Relaxed structures from a DFT study of CH2F2 adsorbed on amorphous SiO2 with 4.1 OH per nm²

They can include metastable forms and reference structures, such as a clean host or a free molecule. Learned potentials proposed many of the starting structures, and made any amorphous part.

A slab (CF2H14O60Si29), relaxed in r2SCAN+rVV10 with the first 34 atoms held:
106
Lattice="12.0481 0 0 -0.1842 12.0409 0 0 0 28" pbc="T T F"
H 6.495 8.504 5
H 1.397 2.37 5.221
H 5.891 4.253 5.189
H 11.44 11.547 5.236
O 0.269 11.591 5.618
O 0.771 2.226 5.933
O 8.161 3.645 6.092
H 10.633 4.226 6.212
Si 6.606 3.958 6.436
Si 6.571 8.685 6.449
Si 0.771 0.764 6.654
O 7.192 10.182 6.744
H 2.94 4.14 6.884
Si 9.444 3.98 7.027
O 5.941 2.668 7.147
O 7.549 7.546 7.092
O 5.076 8.57 7.086
O 2.237 0.405 7.21
O 6.488 5.182 7.481
O 9.145 0.083 7.704
O 11.695 0.874 7.784
O 9.067 5.368 7.81
O 3.884 10.753 7.875
O 9.703 2.679 7.951
Si 7.654 6.183 7.968
Si 7.948 10.878 8
Si 3.326 0.06 8.346
Si 10.2 1.178 8.301
Si 4.285 9.267 8.312
O 8.806 9.659 8.647
O 2.967 8.441 8.835
O 6.863 11.426 9.101
O 5.329 9.28 9.562
O 2.308 11.819 9.685
Si 3.018 4.295 8.327
O 3.018 5.891 8.453
O 4.47 1.165 8.661
Si 5.367 2.514 8.668
O 4.383 3.745 8.99
O 1.806 3.592 9.148
O 7.324 6.42 9.536
Si 2.855 7.017 9.567
O 6.531 2.623 9.803
O 10.353 1.096 9.902
Si 9.197 9.477 10.217
O 1.411 6.772 10.27
O 10.678 10.012 10.511
O 11.733 3.274 10.551
O 4.138 7.024 10.572
Si 1.299 3.309 10.66
O 9.006 7.962 10.712
Si 7.106 11.49 10.706
O 9.042 3.181 10.775
Si 10.451 2.362 10.917
Si 4.965 8.397 10.909
O 7.962 0.863 11.036
Si 7.608 2.436 11.006
Si 7.662 7.082 10.966
Si 2.015 0.278 11.143
O 8.175 10.36 11.103
O 1.961 1.918 11.219
O 0.341 11.787 11.392
O 6.41 7.994 11.489
O 1.709 4.564 11.642
Si 1.186 6.116 11.742
O 5.862 11.32 11.727
O 3.968 9.25 11.847
Si 11.416 10.586 11.83
O 7.949 6.047 12.165
O 11.726 6.122 12.348
O 2.781 11.623 12.261
O 10.722 1.834 12.409
O 0.209 9.318 12.381
O 7.113 2.768 12.509
O 1.968 7.18 12.702
O 10.368 11.25 12.896
Si 3.374 10.271 12.953
Si 1.167 8.452 13.368
Si 5.95 11.282 13.38
Si 10.287 0.723 13.502
H 3.021 2.982 13.451
H 8.033 10.469 13.586
Si 8.254 6.444 13.727
O 8.726 0.968 13.817
Si 11.209 6.581 13.843
O 9.719 7.167 13.755
O 6.2 0.743 13.935
Si 7.358 1.869 13.871
O 2.278 9.501 13.876
O 7.133 10.28 13.875
O 4.574 10.67 13.937
H 7.047 8.32 14.145
F 1.853 1.602 14.313
C 2.545 2.781 14.409
O 7.125 7.381 14.369
O 0.164 7.735 14.425
O 8.366 5.084 14.614
F 1.628 3.771 14.657
H 0.007 1.027 14.844
O 11.123 5.292 14.833
O 11.099 0.936 14.876
H 11.864 4.683 14.91
H 9.272 4.907 14.92
H 7.52 3.71 15.07
O 7.223 2.783 15.169
H 3.227 2.717 15.256

A slab (CF2H14O60Si29), relaxed in r2SCAN+rVV10 with the first 34 atoms held:
106
Lattice="12.0481 0 0 -0.1842 12.0409 0 0 0 28" pbc="T T F"
H 6.495 8.504 5
H 1.397 2.37 5.221
H 5.891 4.253 5.189
H 11.44 11.547 5.236
O 0.269 11.591 5.618
O 0.771 2.226 5.933
O 8.161 3.645 6.092
H 10.633 4.226 6.212
Si 6.606 3.958 6.436
Si 6.571 8.685 6.449
Si 0.771 0.764 6.654
O 7.192 10.182 6.744
H 2.94 4.14 6.884
Si 9.444 3.98 7.027
O 5.941 2.668 7.147
O 7.549 7.546 7.092
O 5.076 8.57 7.086
O 2.237 0.405 7.21
O 6.488 5.182 7.481
O 9.145 0.083 7.704
O 11.695 0.874 7.784
O 9.067 5.368 7.81
O 3.884 10.753 7.875
O 9.703 2.679 7.951
Si 7.654 6.183 7.968
Si 7.948 10.878 8
Si 3.326 0.06 8.346
Si 10.2 1.178 8.301
Si 4.285 9.267 8.312
O 8.806 9.659 8.647
O 2.967 8.441 8.835
O 6.863 11.426 9.101
O 5.329 9.28 9.562
O 2.308 11.819 9.685
Si 3.015 4.297 8.327
O 3.024 5.893 8.453
O 4.473 1.162 8.66
Si 5.365 2.514 8.668
O 4.38 3.742 8.991
O 1.799 3.602 9.147
O 7.322 6.421 9.536
Si 2.854 7.018 9.567
O 6.531 2.626 9.803
O 10.353 1.099 9.903
Si 9.197 9.475 10.215
O 1.409 6.775 10.267
O 10.681 10.003 10.501
O 11.731 3.279 10.557
O 4.135 7.027 10.576
Si 1.299 3.311 10.662
O 9.002 7.962 10.716
Si 7.106 11.492 10.704
O 9.043 3.182 10.781
Si 10.454 2.364 10.921
Si 4.961 8.401 10.911
O 7.965 0.864 11.032
Si 7.609 2.436 11.005
Si 7.658 7.082 10.966
Si 2.012 0.284 11.142
O 8.177 10.361 11.104
O 1.963 1.919 11.2
O 0.335 11.79 11.379
O 6.407 7.994 11.492
O 1.71 4.571 11.637
Si 1.186 6.121 11.741
O 5.863 11.325 11.724
O 3.968 9.258 11.847
Si 11.423 10.581 11.815
O 7.945 6.045 12.164
O 11.725 6.135 12.344
O 2.77 11.627 12.267
O 10.724 1.831 12.412
O 0.223 9.32 12.367
O 7.112 2.761 12.511
O 1.972 7.186 12.696
O 10.356 11.226 12.879
Si 3.37 10.277 12.954
Si 1.174 8.454 13.362
Si 5.95 11.278 13.376
Si 10.292 0.703 13.477
H 3.218 3.682 13.541
H 8.006 10.397 13.456
Si 8.258 6.437 13.725
O 8.731 0.951 13.802
Si 11.211 6.591 13.839
O 9.717 7.171 13.75
O 6.209 0.733 13.945
Si 7.366 1.858 13.867
O 2.281 9.502 13.88
O 7.136 10.269 13.855
O 4.573 10.673 13.938
H 7.028 8.296 14.145
F 1.698 2.535 14.163
C 2.598 3.513 14.421
O 7.125 7.361 14.38
O 0.162 7.75 14.419
O 8.386 5.075 14.608
F 1.88 4.669 14.665
O 11.223 0.934 14.777
O 11.13 5.304 14.833
H 11.919 4.763 14.947
H 9.298 4.9 14.9
H 7.552 3.698 15.062
O 7.26 2.77 15.17
H 3.154 3.267 15.325
H 11.133 0.347 15.528

A slab (CF2H14O60Si29), relaxed in r2SCAN+rVV10 with the first 34 atoms held:
106
Lattice="12.0481 0 0 -0.1842 12.0409 0 0 0 28" pbc="T T F"
H 6.495 8.504 5
H 1.397 2.37 5.221
H 5.891 4.253 5.189
H 11.44 11.547 5.236
O 0.269 11.591 5.618
O 0.771 2.226 5.933
O 8.161 3.645 6.092
H 10.633 4.226 6.212
Si 6.606 3.958 6.436
Si 6.571 8.685 6.449
Si 0.771 0.764 6.654
O 7.192 10.182 6.744
H 2.94 4.14 6.884
Si 9.444 3.98 7.027
O 5.941 2.668 7.147
O 7.549 7.546 7.092
O 5.076 8.57 7.086
O 2.237 0.405 7.21
O 6.488 5.182 7.481
O 9.145 0.083 7.704
O 11.695 0.874 7.784
O 9.067 5.368 7.81
O 3.884 10.753 7.875
O 9.703 2.679 7.951
Si 7.654 6.183 7.968
Si 7.948 10.878 8
Si 3.326 0.06 8.346
Si 10.2 1.178 8.301
Si 4.285 9.267 8.312
O 8.806 9.659 8.647
O 2.967 8.441 8.835
O 6.863 11.426 9.101
O 5.329 9.28 9.562
O 2.308 11.819 9.685
Si 3.02 4.298 8.329
O 3.014 5.893 8.461
O 4.469 1.166 8.661
Si 5.368 2.515 8.669
O 4.388 3.748 8.988
O 1.812 3.59 9.151
O 7.32 6.42 9.535
Si 2.852 7.02 9.576
O 6.53 2.622 9.81
O 10.355 1.097 9.902
Si 9.196 9.471 10.215
O 1.412 6.775 10.287
O 11.731 3.282 10.542
O 10.682 9.995 10.501
O 4.135 7.031 10.58
Si 1.298 3.312 10.661
O 9 7.959 10.712
Si 7.109 11.493 10.704
O 9.044 3.183 10.774
Si 10.454 2.368 10.909
Si 4.961 8.404 10.913
O 7.971 0.863 11.032
Si 7.612 2.435 11.01
Si 7.654 7.081 10.966
Si 2.01 0.279 11.14
O 8.18 10.362 11.104
O 1.945 1.916 11.222
O 0.334 11.782 11.374
O 6.408 8 11.49
O 1.698 4.561 11.651
O 5.866 11.329 11.726
Si 1.185 6.115 11.759
O 3.966 9.266 11.845
Si 11.429 10.569 11.812
O 7.938 6.046 12.166
O 2.766 11.634 12.274
O 10.738 1.832 12.398
O 11.724 6.133 12.364
O 0.237 9.312 12.357
O 7.135 2.758 12.52
O 1.974 7.173 12.721
O 10.371 11.219 12.883
Si 3.373 10.281 12.958
Si 1.178 8.453 13.37
Si 5.958 11.281 13.379
Si 10.312 0.701 13.466
H 8.014 10.4 13.473
Si 8.246 6.454 13.726
O 9.705 7.192 13.739
O 8.759 0.945 13.811
O 6.236 0.733 13.95
Si 7.393 1.857 13.878
H 1.132 2.404 13.868
Si 11.196 6.608 13.852
O 2.283 9.506 13.882
O 7.138 10.264 13.854
O 4.577 10.683 13.937
H 2.899 2.895 13.972
H 7.028 8.323 14.142
O 7.113 7.385 14.368
O 0.151 7.768 14.425
C 1.929 2.844 14.467
O 8.374 5.099 14.617
O 11.292 0.968 14.726
F 1.556 4.143 14.783
H 9.281 4.939 14.932
O 11.101 5.34 14.863
H 11.89 4.803 15.017
H 7.563 3.703 15.071
O 7.312 2.764 15.183
H 11.256 0.415 15.507
F 2.041 2.164 15.626

A slab (CF2H14O60Si29), relaxed in r2SCAN+rVV10 with the first 34 atoms held:
106
Lattice="12.0481 0 0 -0.1842 12.0409 0 0 0 28" pbc="T T F"
H 6.495 8.504 5
H 1.397 2.37 5.221
H 5.891 4.253 5.189
H 11.44 11.547 5.236
O 0.269 11.591 5.618
O 0.771 2.226 5.933
O 8.161 3.645 6.092
H 10.633 4.226 6.212
Si 6.606 3.958 6.436
Si 6.571 8.685 6.449
Si 0.771 0.764 6.654
O 7.192 10.182 6.744
H 2.94 4.14 6.884
Si 9.444 3.98 7.027
O 5.941 2.668 7.147
O 7.549 7.546 7.092
O 5.076 8.57 7.086
O 2.237 0.405 7.21
O 6.488 5.182 7.481
O 9.145 0.083 7.704
O 11.695 0.874 7.784
O 9.067 5.368 7.81
O 3.884 10.753 7.875
O 9.703 2.679 7.951
Si 7.654 6.183 7.968
Si 7.948 10.878 8
Si 3.326 0.06 8.346
Si 10.2 1.178 8.301
Si 4.285 9.267 8.312
O 8.806 9.659 8.647
O 2.967 8.441 8.835
O 6.863 11.426 9.101
O 5.329 9.28 9.562
O 2.308 11.819 9.685
Si 3.015 4.291 8.329
O 3.001 5.888 8.463
O 4.47 1.166 8.659
Si 5.366 2.517 8.672
O 4.389 3.754 8.982
O 1.809 3.58 9.148
O 7.317 6.418 9.536
Si 2.841 7.021 9.569
O 6.528 2.623 9.814
O 10.346 1.089 9.902
Si 9.193 9.471 10.215
O 1.393 6.805 10.271
O 11.723 3.277 10.535
O 10.68 9.986 10.504
O 4.125 7.027 10.579
Si 1.292 3.307 10.661
O 8.993 7.958 10.719
Si 7.103 11.489 10.705
O 9.04 3.179 10.763
Si 10.449 2.363 10.907
Si 4.954 8.403 10.909
O 7.956 0.859 11.047
Si 7.609 2.435 11.012
Si 7.65 7.079 10.966
Si 2.005 0.28 11.141
O 8.177 10.36 11.103
O 1.925 1.909 11.214
O 0.331 11.773 11.367
O 6.395 7.986 11.494
O 1.668 4.583 11.622
Si 1.16 6.128 11.731
O 5.858 11.309 11.72
O 3.959 9.253 11.849
Si 11.425 10.567 11.813
O 7.933 6.043 12.169
F 4.285 3.422 12.311
O 11.697 6.157 12.336
O 2.757 11.618 12.268
O 10.72 1.832 12.399
O 0.226 9.307 12.367
O 7.166 2.766 12.534
H 4.37 5.398 12.622
O 1.958 7.165 12.711
O 10.368 11.218 12.884
Si 3.365 10.276 12.957
C 4.416 4.463 13.184
Si 1.173 8.447 13.368
Si 5.951 11.269 13.372
Si 10.317 0.699 13.471
H 8.007 10.393 13.481
H 5.34 4.328 13.75
Si 8.237 6.445 13.73
O 8.764 0.936 13.833
Si 11.192 6.605 13.834
O 9.696 7.179 13.766
O 6.239 0.721 13.937
Si 7.397 1.842 13.879
O 2.282 9.491 13.885
O 7.128 10.247 13.851
O 4.571 10.673 13.936
F 3.364 4.42 14.052
H 7.006 8.304 14.143
O 7.093 7.365 14.368
O 0.149 7.751 14.425
O 8.357 5.087 14.62
O 11.289 0.955 14.739
O 11.115 5.307 14.821
H 11.869 4.723 14.927
H 9.268 4.908 14.91
H 7.561 3.68 15.086
O 7.284 2.749 15.187
H 11.236 0.374 15.499
